Relaxed surfaces of HfTi3N4 (Pm-3m)

Miller indices refer to the conventional cell with roughly a = 4.3 Å. A slab's termination, or an adsorbate's site, needn't be the most stable one. Unless it was free, the lattice is the bulk crystal's, which may come from another functional.

A (100) slab with O added as an adsorbate (Hf4N16OTi12), relaxed in RPBE with the first 16 atoms held:
33
Lattice="4.3692 4.3692 0 -4.3692 4.3692 0 0 0 21.5538" pbc="T T F"
N 0 0 6.181
N -2.185 2.185 6.245
N 2.185 2.185 6.245
N 0 4.369 6.181
Ti 0 2.185 6.381
Ti -2.185 4.369 6.381
Ti 2.185 4.369 6.381
Ti 0 6.554 6.381
Hf 0 0 8.435
Ti -2.185 2.185 8.435
N 0 2.185 8.435
Ti 2.185 2.185 8.435
N -2.185 4.369 8.435
Hf 0 4.369 8.435
N 2.185 4.369 8.435
N 0 6.554 8.435
N -2.185 2.184 10.637
Ti 0.095 2.185 10.554
N 2.185 2.184 10.62
Ti 2.185 4.274 10.554
Ti -2.185 4.465 10.554
Ti -0.095 6.554 10.554
N 0 0 10.67
N 0 4.369 10.67
Ti -2.185 2.184 12.556
Hf 0 0 12.752
N -0.04 2.184 12.784
N -2.185 4.33 12.784
Hf 0 4.369 12.752
N 2.185 4.408 12.784
N 0.04 6.554 12.784
Ti 2.185 2.185 13.237
O 2.185 2.185 14.89

A (100) slab with O added as an adsorbate (Hf4N16OTi12), relaxed in RPBE with the first 16 atoms held:
33
Lattice="4.3692 4.3692 0 -4.3692 4.3692 0 0 0 21.5538" pbc="T T F"
N 0 2.185 6.195
N -2.185 4.369 6.195
N 2.185 4.369 6.195
N 0 6.554 6.195
Hf 0 0 6.323
Hf 0 4.369 6.323
Ti -2.185 2.185 6.44
Ti 2.185 2.185 6.44
N 0 0 8.435
N -2.185 2.185 8.435
Ti 0 2.185 8.435
N 2.185 2.185 8.435
Ti -2.185 4.369 8.435
N 0 4.369 8.435
Ti 2.185 4.369 8.435
Ti 0 6.554 8.435
Hf 0 0.034 10.612
Ti -2.133 2.185 10.576
N 0 2.185 10.597
Ti 2.133 2.185 10.576
Hf 0 4.337 10.612
N -2.185 4.37 10.65
N 2.185 4.37 10.65
N 0 6.554 10.681
Ti -2.186 4.37 12.681
Ti 2.186 4.37 12.681
N -2.155 6.555 12.749
Ti 0 6.553 12.674
N 2.155 6.555 12.749
N 0 4.42 12.839
N 0 8.688 12.838
Ti 0 2.192 13.289
O 0 2.191 14.928
